Relaxed structures: amorphous SiO2/HfO2 with an oxide layer of 75% Mo and 25% Y

Each slab has the added oxide between SiO2 below and HfO2 above. Learned potentials melted, quenched and relaxed it. DFT then relaxed only its middle, for up to 12 steps.

A slab (Hf24Mo6O117Si24Y2), relaxed in r2SCAN:
173
Lattice="10.5 0 0 0 10.5 0 0 0 30" pbc="T T F"
O 1.002 2.716 5.111
O 2.278 7.878 5.133
O 2.104 0.169 5.174
O 9.487 4.816 5.228
O 1.642 5.239 5.24
O 3.65 2.209 5.376
O 10.461 9.365 5.436
Si 2.14 1.703 5.726
Si 0.465 4.179 5.653
Si 1.547 9.244 5.715
O 4.192 6.049 5.818
Si 2.596 6.413 5.838
O 9.032 7.354 5.819
O 7.857 9.764 5.782
O 6.905 5.936 5.876
O 5.622 3.816 5.975
O 6.033 1.217 6.148
Si 8.516 5.862 6.089
Si 9.152 8.893 6.247
Si 4.952 2.414 6.324
Si 5.515 5.344 6.491
Si 6.982 0.121 6.85
O 0.287 3.91 7.243
O 1.738 9.137 7.318
O 2.01 1.713 7.362
O 2.138 6.531 7.393
O 8.753 5.523 7.653
O 6.092 9.52 7.68
O 8.085 0.843 7.834
O 4.447 2.524 7.874
O 9.304 9.105 7.883
O 5.449 5.414 8.127
O 3.814 0.083 8.242
Si 2.284 7.912 8.215
Si 9.769 4.477 8.344
Si 3.244 1.565 8.404
O 3.886 8.082 8.464
Si 4.805 9.402 8.651
Si 8.812 10.259 8.901
O 9.047 3.385 9.287
O 10.49 5.546 9.412
O 6.598 7.112 9.525
O 1.436 7.971 9.544
Si 5.899 5.64 9.648
O 10.061 0.374 9.728
O 2.983 1.889 9.933
O 7.82 9.51 9.993
O 5.051 9.629 10.239
O 6.959 4.582 10.262
O 4.586 5.588 10.626
Si 7.426 8.028 10.58
Si 8.326 3.815 10.707
Si 10.011 6.143 10.856
O 8.831 7.292 10.904
Si 1.682 8.113 11.121
Si 0.175 0.382 11.246
Si 2.512 2.334 11.4
O 3.296 8.06 11.373
O 1.016 1.744 11.528
O 2.59 3.953 11.49
O 9.323 4.824 11.533
O 1.118 9.576 11.548
O 8.055 2.506 11.586
Si 4.774 8.755 11.571
O 0.769 6.855 11.662
O 6.268 8.085 11.79
Si 3.801 4.985 11.92
O 9.471 0.398 12.287
O 6.121 0.951 12.542
O 3.443 1.607 12.554
O 4.805 3.973 12.732
Mo 7.816 1.121 12.894
O 3.356 6.045 13.048
O 4.465 9.511 12.989
O 7.375 4.97 13.428
O 7.788 9.862 13.721
Mo 4.31 0.602 13.914
Si 4.487 3.79 14.295
O 7.914 2.012 14.372
O 5.039 2.342 14.703
O 2.945 0.297 14.832
O 2.941 3.905 14.856
Mo 7.163 5.461 15.013
O 5.184 5.06 15.083
Y 3.275 6.385 15.132
O 6.749 7.255 15.148
O 5.602 0.072 15.255
O 9.081 5.992 15.446
Hf 7.156 9.256 15.401
O 1.146 7.047 15.568
O 0.496 3.696 16.034
O 4.012 8.29 16.014
O 7.388 4.099 16.13
O 8.983 8.462 16.229
Y 6.616 2.014 16.335
Mo 10.132 7.008 16.435
O 7.98 0.295 16.593
Mo 2.07 3.579 16.614
O 2.56 1.915 16.992
O 2.941 5.115 17.166
O 4.845 3.035 17.352
O 6.331 8.921 17.517
O 5.057 6.546 17.637
Mo 4.681 8.311 17.663
O 0.326 0.556 17.814
O 0.285 8.489 17.881
Hf 9.188 9.912 17.878
O 10.226 6.079 17.98
O 3.807 10.1 17.996
Hf 4.805 4.715 18.483
Hf 1.838 9.788 18.546
Hf 4.035 1.595 18.57
O 1.306 3.637 18.609
O 2.81 7.885 18.551
O 6.029 1.153 18.784
O 6.689 4.653 18.812
Hf 0.189 2.065 19.337
O 8.632 8.48 19.29
O 9.033 0.615 19.549
O 2.207 0.991 19.491
O 9.06 3.159 19.738
O 3.845 3.253 19.741
Hf 10.353 7.289 19.655
O 5.006 8.148 19.799
O 3.692 5.707 20.028
Hf 7.267 1.069 20.343
O 1.281 8.863 20.329
Hf 2.218 4.277 20.389
Hf 7.766 4.501 20.431
Hf 7.069 7.855 20.443
O 8.846 6.285 20.467
Hf 3.178 7.548 20.471
O 1.26 6.165 20.761
O 1.017 2.778 21.005
O 6.575 2.807 20.985
O 6.34 6.108 21.014
O 6.628 9.756 20.966
O 2.414 0.924 22.573
O 7.661 0.92 22.561
O 2.417 4.422 22.579
O 7.664 4.427 22.563
O 2.414 7.917 22.573
O 7.662 7.919 22.567
O 5.134 0.912 22.761
O 10.389 0.922 22.762
O 5.139 4.415 22.77
O 10.39 4.419 22.767
O 5.138 7.913 22.767
O 10.389 7.92 22.761
Hf 6.25 2.664 23.045
Hf 6.251 9.665 23.05
Hf 1.007 2.671 23.061
Hf 1.008 6.17 23.058
Hf 6.256 6.165 23.055
Hf 1.005 9.67 23.052
Hf 8.917 0.919 24.146
Hf 8.917 4.419 24.15
Hf 8.92 7.92 24.149
Hf 3.67 0.912 24.158
Hf 3.673 4.412 24.163
Hf 3.67 7.911 24.158
O 2.378 2.664 24.536
O 7.625 2.672 24.512
O 2.378 6.171 24.535
O 7.627 6.17 24.529
O 2.378 9.669 24.524
O 7.626 9.675 24.519
O 4.821 2.659 24.58
O 10.065 2.668 24.582
O 4.821 6.161 24.585
O 10.067 6.171 24.576
O 4.821 9.662 24.583
O 10.067 9.669 24.575

A slab (Hf24Mo6O117Si24Y2), relaxed in r2SCAN:
173
Lattice="10.5 0 0 0 10.5 0 0 0 31" pbc="T T F"
O 3.56 4.599 5.496
O 1.228 3.155 5.699
O 5.62 2.829 5.822
O 6.222 5.467 5.75
O 1.014 5.761 5.849
O 0.452 0.403 6.093
Si 5.069 4.354 6.142
Si 2.032 4.522 6.148
O 6.392 0.08 6.207
O 8.871 6.285 6.164
O 6.923 8.059 6.271
O 0.21 8.219 6.354
Si 7.275 6.494 6.505
Si 10.4 6.647 6.65
Si 0.953 1.858 6.66
Si 6.131 1.59 6.774
Si 10.399 9.663 7.026
Si 7.186 9.444 7.086
O 8.786 9.761 7.196
O 2.431 1.623 7.269
O 7.603 1.926 7.333
O 10.278 2.245 7.714
O 4.848 4.446 7.749
O 2.263 4.556 7.76
O 5.017 1.381 7.928
O 8.531 4.134 8.089
O 7.056 6.276 8.097
Si 8.781 2.547 8.221
O 0.083 6.417 8.26
Si 3.51 1.493 8.461
O 0.661 9.747 8.472
O 6.623 9.384 8.621
Si 3.548 4.322 8.718
Si 7.683 5.137 9.027
O 3.064 0.186 9.271
O 3.448 2.837 9.366
O 8.66 1.879 9.698
Si 1.508 10.394 9.662
Si 10.163 6.554 9.818
O 6.762 4.299 10.048
O 3.838 5.306 9.98
O 8.771 5.787 10.026
Si 6.2 9.48 10.172
O 0.917 1.298 10.255
O 9.781 8.078 10.287
O 6.474 0.525 10.564
O 0.855 5.799 10.617
O 4.749 9.101 10.809
O 7.183 8.419 10.895
O 1.479 9.332 10.859
Si 7.893 1.195 10.959
Si 8.705 8.674 11.366
O 8.773 10.351 11.493
Si 4.263 5.378 11.57
Si 6.88 3.994 11.669
Si 1.161 1.82 11.776
O 1.325 3.407 11.768
O 7.47 2.473 11.898
Si 1.313 5.029 11.982
O 4.908 6.81 11.993
O 5.299 4.219 12.061
Si 4.508 8.349 12.241
O 2.308 0.77 12.399
O 2.863 5.342 12.37
Si 1.879 9.675 12.377
O 7.829 5.047 12.458
O 8.891 7.785 12.706
O 2.906 8.437 12.669
O 10.397 1.508 12.755
O 0.469 5.66 13.176
O 5.173 9.117 13.5
O 0.691 9.422 13.457
Mo 8.442 6.271 13.844
Mo 10.103 0.504 14.325
O 7.019 6.863 14.466
Y 1.263 7.224 14.465
O 8.51 0.974 14.594
O 8.213 4.486 14.992
O 9.686 6.742 15.023
Si 4.694 9.571 15.02
O 4.706 0.703 15.398
O 0.678 1.288 15.436
O 3.125 9.217 15.355
O 2.544 5.792 15.576
O 9.817 9.473 15.575
O 5.522 4.573 15.778
O 5.892 9.17 16.049
Mo 7.045 4.019 16.266
Y 2.69 0.657 16.55
O 2.831 2.967 16.534
O 6.89 2.239 16.593
Hf 6.084 0.39 17.046
Mo 2.726 4.679 16.958
O 9.84 7.578 17.38
Mo 9.664 9.242 17.378
O 7.979 10.085 17.724
O 1.201 4.92 17.821
O 7.552 4.864 17.768
O 0.747 10.128 17.759
O 4.311 0.17 17.922
O 4.077 5.157 18.015
O 6.259 1.127 19.439
O 9.569 9.046 19.485
O 2.442 1.097 19.614
O 5.73 3.818 19.578
O 9.57 3.82 19.59
O 2.552 9.078 19.645
O 6.035 9.121 19.634
O 9.564 1.02 19.734
O 2.745 3.826 19.689
O 5.883 6.214 19.735
O 9.551 6.276 19.666
Hf 7.853 5.024 19.801
O 2.655 6.231 19.799
Hf 0.768 5.009 19.899
Hf 4.249 10.191 19.903
Hf 7.818 10.27 19.937
Hf 0.83 10.286 19.957
Mo 4.307 4.951 20.092
Hf 2.529 2.385 21.148
Hf 6.057 2.365 21.072
Hf 9.538 2.443 21.114
Hf 9.546 7.633 21.142
Hf 6.069 7.679 21.123
O 7.72 3.542 21.213
Hf 2.518 7.683 21.156
O 0.829 3.542 21.322
O 4.299 8.709 21.419
O 0.753 8.802 21.379
O 7.843 8.795 21.357
O 4.335 1.039 21.496
O 4.308 3.634 21.503
O 7.789 6.268 21.544
O 0.829 1.038 21.622
O 7.733 1.032 21.594
O 4.311 6.155 21.597
O 0.778 6.269 21.584
O 2.54 2.15 23.264
O 6.043 2.153 23.261
O 9.534 2.156 23.265
O 2.556 7.399 23.257
O 6.049 7.402 23.257
O 9.542 7.404 23.264
O 2.548 4.872 23.456
O 6.048 4.874 23.459
O 9.548 4.878 23.467
O 2.545 10.124 23.453
O 6.049 10.127 23.452
O 9.547 10.126 23.455
Hf 0.796 0.74 23.746
Hf 4.297 0.741 23.741
Hf 7.796 0.745 23.744
Hf 0.801 5.987 23.747
Hf 4.3 5.99 23.743
Hf 7.797 5.993 23.749
Hf 2.546 3.404 24.849
Hf 6.045 3.404 24.849
Hf 2.551 8.652 24.842
Hf 6.049 8.655 24.841
Hf 9.548 8.656 24.847
Hf 9.544 3.405 24.853
O 0.79 2.108 25.22
O 4.295 2.11 25.216
O 7.789 2.112 25.222
O 0.805 7.358 25.213
O 4.304 7.361 25.215
O 7.794 7.363 25.221
O 0.8 4.55 25.279
O 4.294 4.553 25.275
O 7.795 4.555 25.279
O 0.798 9.799 25.272
O 4.298 9.803 25.267
O 7.8 9.806 25.269

A slab (Hf24Mo6O117Si24Y2), relaxed in r2SCAN:
173
Lattice="10.5 0 0 0 10.5 0 0 0 30" pbc="T T F"
O 8.038 7.598 5.049
O 1.297 8.131 5.135
O 9.515 9.741 5.072
O 1.598 0.231 5.299
O 1.614 5.299 5.252
O 8.597 4.931 5.435
O 2.584 2.646 5.548
O 6.602 9.758 5.528
Si 0.568 9.525 5.632
Si 8.099 9.102 5.679
O 4.185 0.449 6.01
O 0.085 3.268 6.047
Si 8.619 6.443 6.013
Si 1.216 6.733 5.975
Si 2.69 1.112 6.131
Si 1.607 3.85 6.056
O 10.165 6.702 6.415
Si 9.147 3.828 6.51
O 7.977 2.748 6.676
Si 5.559 10.349 6.668
O 2.138 6.81 7.31
O 8.351 9.051 7.291
O 0.426 9.484 7.258
O 6.371 1.012 7.415
O 7.773 6.522 7.386
O 2.039 4.202 7.575
O 2.243 1.185 7.701
O 9.152 0.88 7.876
Si 7.746 1.691 7.872
O 5.19 9.317 7.9
O 9.245 4.48 8.018
Si 9.56 9.828 8.046
Si 2.451 5.575 8.323
O 6.657 4.666 8.645
Si 8.066 5.465 8.566
O 4.051 5.562 8.568
Si 2.554 1.167 9.265
Si 4.975 9.78 9.446
O 4.06 0.621 9.494
O 7.505 1.995 9.484
Si 5.291 5.007 9.504
O 9.634 9.273 9.537
O 1.521 5.749 9.597
O 8.662 6.161 9.857
O 2.387 2.605 9.993
O 1.501 0.232 10.05
O 6.415 10.15 10.053
O 4.657 3.701 10.215
O 4.298 8.654 10.394
Si 7.186 0.922 10.684
O 5.78 5.928 10.787
Si 3.304 3.376 11.059
Si 9.344 9.415 11.119
Si 1.612 5.933 11.188
O 8.505 0.275 11.35
Si 9.067 6.47 11.384
O 2.352 7.327 11.485
O 8.71 8.029 11.633
Si 1.389 0.122 11.672
O 2.528 4.662 11.682
O 0.09 6.019 11.708
Si 3.453 8.462 11.768
O 6.322 1.516 11.905
O 0.21 9.573 11.943
Si 6.457 5.527 12.243
O 2.787 9.895 12.209
O 3.898 2.465 12.299
O 8.066 5.588 12.273
O 1.372 1.424 12.563
O 6.094 3.998 12.564
Si 5.489 2.552 12.795
O 4.24 8.079 13.109
O 5.939 6.396 13.478
Y 2.784 1.134 14.127
O 10.35 7.575 14.136
O 2.542 6.357 14.153
O 5.331 2.271 14.376
Mo 4.24 6.639 14.382
O 0.475 4.895 14.706
O 4.545 4.86 14.934
O 2.615 3.091 15.027
Mo 0.512 6.617 15.343
O 0.831 0.922 15.361
O 8.538 0.767 15.503
O 7.546 3.568 15.553
O 3.533 9.964 15.563
Mo 5.819 3.753 15.769
O 4.389 7.415 15.912
Mo 1.404 3.799 16.077
Mo 9.897 1.338 16.317
O 1.673 7.866 16.279
O 9.879 3.244 16.359
O 9.706 6.323 16.525
O 1.99 5.288 16.718
O 6.324 5.293 16.778
Mo 2.977 9.007 16.932
O 5.237 2.819 17.102
Hf 8.365 4.752 17.321
O 1.471 2.746 17.518
O 1.906 10.188 17.642
O 9.891 0.591 17.955
O 4.317 8.742 18.187
O 7.532 3.566 18.666
Y 5.698 6.522 18.655
O 9.946 4.673 18.787
O 7.848 6.044 18.81
O 6.978 1.013 19.147
O 4.398 1.103 19.068
O 1.81 8.023 19.059
O 9.809 8.052 19.146
O 6.824 8.388 19.098
O 4.851 4.561 19.167
Hf 5.666 2.735 19.331
O 1.914 4.759 19.321
Hf 0.491 9.775 19.339
Hf 0.711 3.07 19.485
Hf 0.486 6.386 19.525
Hf 5.695 9.985 19.497
O 1.421 1.178 19.557
O 4.245 6.634 20.41
O 9.496 2.774 20.521
Hf 8.22 4.687 20.459
Hf 8.237 7.966 20.508
O 9.413 10.067 20.556
Hf 3.083 1.155 20.681
Hf 8.249 1.167 20.704
Hf 3.383 4.723 20.668
Hf 3.017 8.138 20.715
O 4.187 9.81 20.837
O 4.256 2.842 20.877
O 9.553 6.237 20.906
O 6.927 2.953 21.075
O 6.979 6.335 21.095
O 1.619 9.757 21.085
O 1.801 3.009 21.165
O 1.731 6.474 21.162
O 6.913 9.911 21.159
O 2.866 1.146 22.767
O 8.117 1.145 22.771
O 2.864 4.646 22.769
O 8.116 4.645 22.773
O 2.866 8.146 22.766
O 8.118 8.144 22.772
O 0.338 1.145 22.96
O 5.588 1.146 22.964
O 0.336 4.646 22.964
O 5.586 4.644 22.963
O 0.337 8.146 22.963
O 5.59 8.144 22.963
Hf 1.452 6.397 23.25
Hf 1.453 9.896 23.248
Hf 1.452 2.897 23.25
Hf 6.704 2.896 23.256
Hf 6.703 6.394 23.254
Hf 6.704 9.895 23.253
Hf 4.116 1.144 24.353
Hf 9.369 1.144 24.354
Hf 4.115 4.643 24.354
Hf 9.366 4.645 24.357
Hf 4.117 8.144 24.35
Hf 9.367 8.145 24.356
O 2.821 2.897 24.725
O 8.073 2.897 24.731
O 2.82 6.4 24.724
O 8.071 6.397 24.73
O 2.822 9.899 24.723
O 8.072 9.898 24.729
O 0.014 2.894 24.777
O 5.263 2.894 24.78
O 0.014 6.396 24.778
O 5.261 6.393 24.776
O 0.015 9.896 24.776
O 5.263 9.894 24.776

A slab (Hf24Mo6O117Si24Y2), relaxed in r2SCAN:
173
Lattice="10.5 0 0 0 10.5 0 0 0 31" pbc="T T F"
O 6.117 7.909 5.528
O 3.55 8.438 5.466
O 8.722 7.001 5.699
O 0.806 8.001 5.66
O 2.307 5.9 5.907
O 5.354 0.035 6.125
Si 2.321 7.546 6.088
O 6.654 5.325 6.168
Si 4.986 8.916 6.153
Si 7.18 6.887 6.258
O 6.625 2.439 6.53
Si 10.06 7.42 6.565
Si 6.469 0.862 7.05
O 7.717 10.283 6.994
O 0.992 3.598 7.101
Si 6.401 3.985 7.111
Si 1.484 5.181 7.156
O 0.138 6.085 7.325
O 9.618 8.591 7.616
O 4.889 4.062 7.68
O 7.299 7.582 7.744
O 2.421 7.739 7.703
O 4.834 8.659 7.759
Si 8.091 9.01 7.981
O 7.447 4.266 8.31
Si 1.266 2.675 8.436
O 2.571 5.163 8.382
O 0.709 1.144 8.548
O 2.777 10.134 8.546
O 2.889 2.609 8.627
Si 3.432 8.661 8.553
O 6.251 1.048 8.675
Si 3.678 4.028 8.747
Si 1.538 0.101 9.435
O 7.806 9.494 9.467
O 0.715 3.441 9.819
Si 7.66 4.938 9.785
O 8.903 6.01 9.841
Si 6.905 0.267 9.991
O 3.252 8.039 10.047
O 0.853 9.234 9.951
O 4.138 4.197 10.249
O 6.265 5.628 10.347
O 0.859 6.832 10.734
Si 1.768 8.15 10.746
O 1.933 0.887 10.785
O 7.849 1.183 10.861
O 8.053 3.866 10.93
O 5.783 10.059 10.969
Si 9.885 6.279 11.118
Si 5.149 4.872 11.282
Si 0.766 3.705 11.419
O 10.263 4.882 11.86
O 2.228 4.115 12.04
Si 1.151 0.9 12.207
O 5.847 3.704 12.158
O 9.133 7.262 12.173
O 0.419 2.374 12.311
O 2.136 8.603 12.257
O 4.224 5.714 12.352
O 6.523 7.866 12.374
Si 7.445 3.913 12.461
Si 6.006 9.422 12.46
O 10.48 10.397 12.491
Y 8.618 0.956 12.775
O 7.474 5.45 13.033
Si 7.744 7.02 12.989
O 4.517 9.401 13.138
O 2.433 0.633 13.211
Si 2.952 9.601 13.209
O 7.012 10.197 13.422
O 8.128 2.917 13.471
Mo 3.006 4.869 13.566
O 4.064 3.772 14.234
O 1.471 4.211 14.559
O 7.927 7.439 14.576
O 2.929 6.44 14.668
O 2.517 9.113 14.745
O 10.309 8.399 15.042
O 0.441 1.01 15.355
Si 3.131 7.769 15.514
Hf 0.953 2.85 15.827
O 4.673 8.082 15.825
Mo 8.843 7.913 16.092
Hf 0.858 9.744 16.055
O 9.31 6.509 16.895
O 2.224 7.949 16.867
O 2.405 2.467 17.03
O 7.363 8.534 17.037
Hf 5.54 9.319 17.046
O 10.133 3.373 17.249
O 9.686 9.421 17.174
O 6.586 0.651 17.35
O 6.219 6.132 17.491
O 3.869 10.37 17.468
O 6.66 3.455 17.677
O 1.407 10.268 18.036
Mo 6.717 1.939 18.542
Hf 2.822 1.31 18.557
Hf 2.875 8.685 18.689
Mo 6.562 5.199 18.829
O 4.981 8.437 18.793
Y 9.876 0.056 19.047
O 4.873 1.776 19.049
O 8.484 1.872 19.025
Mo 10.062 3.755 19.025
O 8.459 4.683 19.041
O 0.795 4.893 19.284
O 5.051 4.645 19.432
O 0.622 2.081 19.47
O 2.377 7.204 19.867
O 2.861 10.209 20.035
O 7 6.54 20.212
O 7.502 9.931 20.186
O 2.892 2.627 20.334
Hf 6.237 8.469 20.447
O 6.603 2.666 20.481
O 10.104 9.414 20.765
Mo 4.668 2.638 21.007
O 9.754 3.631 20.994
O 10.114 6.524 21.365
Hf 1.072 2.571 21.529
Hf 1.54 6.404 21.462
O 4.806 8.825 21.645
O 4.545 1.174 21.94
O 9.763 1.332 21.885
Hf 8.188 2.672 21.929
Hf 8.304 6.276 21.899
O 4.697 3.964 22.039
Hf 3.137 9.82 21.983
Hf 8.702 10.01 21.955
O 1.625 4.473 22.219
O 7.529 8.126 22.25
O 1.903 0.985 22.405
O 7.483 4.55 22.396
O 1.989 8.136 22.398
O 7.293 0.974 22.457
O 3.24 9.794 24.049
O 3.237 2.804 24.055
O 8.486 2.802 24.053
O 3.238 6.293 24.053
O 8.486 6.298 24.053
O 8.492 9.796 24.052
O 0.707 2.797 24.244
O 5.957 2.799 24.247
O 0.708 6.296 24.244
O 5.959 6.296 24.249
O 5.963 9.795 24.241
O 0.712 9.797 24.251
Hf 1.824 1.048 24.534
Hf 7.075 1.048 24.529
Hf 1.827 4.548 24.535
Hf 7.076 4.548 24.535
Hf 1.827 8.046 24.531
Hf 7.079 8.046 24.535
Hf 4.489 2.797 25.64
Hf 9.738 2.797 25.638
Hf 4.489 6.295 25.641
Hf 9.74 6.296 25.638
Hf 4.492 9.794 25.633
Hf 9.739 9.796 25.64
O 3.192 1.049 26.004
O 8.44 1.05 26.006
O 3.194 4.554 26.014
O 8.444 4.554 26.011
O 3.196 8.047 26.003
O 8.446 8.049 26.01
O 0.383 1.048 26.063
O 5.634 1.044 26.054
O 0.387 4.544 26.061
O 5.638 4.543 26.065
O 0.389 8.044 26.061
O 5.639 8.048 26.061

A slab (Hf24Mo6O117Si24Y2), relaxed in r2SCAN:
173
Lattice="10.5 0 0 0 10.5 0 0 0 30" pbc="T T F"
O 10.174 3.996 5.019
O 0.719 6.55 5.087
O 10.313 9.225 5.18
O 7.575 3.194 5.321
O 9.475 1.37 5.41
O 2.319 4.42 5.398
O 6.128 1.006 5.497
Si 9.132 2.937 5.728
O 4.923 3.544 5.672
Si 0.816 5 5.651
Si 0.765 8.012 5.791
O 4.152 6.164 5.94
O 2.261 8.677 5.851
Si 6.217 2.586 5.998
Si 10.264 0.127 6.064
O 5.412 8.695 6.074
Si 3.755 4.588 6.17
O 3.888 0.28 6.25
O 1.303 0.606 6.28
Si 5.433 10.312 6.391
Si 2.505 10.096 6.653
Si 4.936 7.294 6.816
O 0.504 5.069 7.249
O 9.269 3.171 7.332
O 6.242 6.45 7.263
O 0.287 7.834 7.335
O 9.679 10.195 7.527
O 6.409 2.52 7.623
O 3.454 4.271 7.734
O 8.171 8.088 7.685
O 6.099 10.469 7.874
Si 9.75 4.507 8.117
O 4.032 7.667 8.12
Si 9.619 8.668 8.085
O 8.523 5.543 8.243
O 2.544 9.824 8.245
Si 7.463 6.754 8.256
Si 6.594 1.3 8.685
Si 3.312 8.71 9.133
O 8.098 1.203 9.332
Si 3.168 4.109 9.297
O 2.07 2.892 9.633
O 10.212 4.148 9.607
O 9.831 8.455 9.65
O 6.83 7.057 9.699
O 5.68 1.523 9.992
O 4.634 4.054 10.013
O 2.466 5.377 10.043
O 2.216 8.056 10.116
O 4.435 9.395 10.081
Si 0.671 3.187 10.486
Si 8.774 1.124 10.812
O 10.202 1.911 10.864
Si 9.504 8.634 11.223
Si 6.846 7.028 11.318
O 8.891 10.12 11.353
Si 5.954 1.573 11.58
Si 5.071 4.415 11.553
Si 2.267 5.213 11.666
O 6.265 5.52 11.652
O 8.391 7.516 11.667
Si 1.932 8.108 11.718
Si 4.684 9.28 11.683
O 1.168 4.004 11.817
O 7.603 1.643 11.896
O 5.805 8.127 11.925
O 0.44 8.687 11.976
O 5.298 0.219 12.2
O 5.478 2.977 12.195
O 3.713 4.867 12.312
O 1.799 6.601 12.3
O 3.228 8.901 12.338
O 9.353 3.484 13.893
O 7.605 6.343 13.968
O 9.17 8.54 14.339
O 10.014 0.605 14.402
Y 8.017 1.551 14.456
O 3.761 0.071 14.786
O 5.834 1.905 14.762
O 4.905 6.119 14.992
Mo 8.341 7.243 15.196
O 1.214 9.169 15.345
Mo 9.63 3.962 15.537
Mo 4.52 1.223 15.744
Mo 10.238 9.889 15.705
O 9.378 5.753 15.892
O 7.98 10.49 15.892
O 0.684 3.323 16.067
O 6.957 7.852 16.153
O 3.27 2.399 16.304
O 8.406 2.961 16.263
O 2.561 5.233 16.256
Mo 4.234 5.853 16.513
O 9.541 8.29 16.878
O 0.051 0.414 17.181
O 5.325 0.355 17.152
O 5.063 4.462 17.314
Hf 7.148 9.542 17.398
Hf 2.145 3.637 17.546
O 4.324 7.372 17.507
O 0.309 5.007 18.222
O 8.097 0.143 18.773
Hf 9.727 7.5 18.79
O 7.809 8.067 18.843
O 0.793 2.638 18.869
O 2.964 5.054 18.887
O 3.377 2.436 18.965
Hf 10.01 0.787 19.132
O 5.942 2.348 19.149
O 8.851 2.683 19.116
O 5.883 9.474 19.089
O 8.728 5.617 19.241
O 3.403 9.507 19.273
Hf 4.908 4.084 19.435
O 5.612 6 19.436
O 10.346 9.305 19.384
Hf 4.738 0.66 19.467
Hf 4.728 7.874 19.484
Mo 9.948 4.115 19.561
O 0.899 7.054 20.005
O 0.972 0.779 20.594
Hf 7.366 2.278 20.648
Hf 2.236 5.77 20.638
Y 1.734 9.188 20.596
Hf 7.542 9.407 20.564
Hf 2.171 2.347 20.654
Hf 7.264 6.113 20.689
O 6.436 4.141 20.841
O 0.913 4.156 20.802
O 6.234 0.585 20.919
O 3.407 7.441 21.002
O 6.174 7.858 21.006
O 8.825 0.7 21.082
O 3.587 0.916 21.112
O 3.601 4.095 21.123
O 8.925 4.13 21.15
O 8.784 7.648 21.095
O 2.395 2.411 22.76
O 7.646 2.413 22.765
O 2.386 5.897 22.763
O 7.636 5.897 22.765
O 2.393 9.401 22.762
O 7.645 9.401 22.763
O 4.92 2.406 22.957
O 10.169 2.403 22.955
O 4.912 5.905 22.964
O 10.163 5.899 22.959
O 4.915 9.402 22.958
O 10.17 9.398 22.951
Hf 9.056 0.65 23.245
Hf 3.805 0.656 23.246
Hf 3.799 4.154 23.25
Hf 9.051 7.649 23.247
Hf 3.799 7.652 23.25
Hf 9.046 4.15 23.25
Hf 1.137 2.402 24.342
Hf 6.388 2.405 24.347
Hf 1.132 5.898 24.346
Hf 1.136 9.398 24.342
Hf 6.386 9.402 24.344
Hf 6.383 5.903 24.35
O 2.427 0.654 24.711
O 7.679 0.655 24.711
O 2.423 4.151 24.721
O 7.673 4.154 24.726
O 2.424 7.65 24.717
O 7.676 7.651 24.715
O 10.488 0.648 24.77
O 5.239 0.654 24.773
O 10.482 4.149 24.776
O 5.232 4.154 24.779
O 5.234 7.657 24.78
O 10.484 7.651 24.775
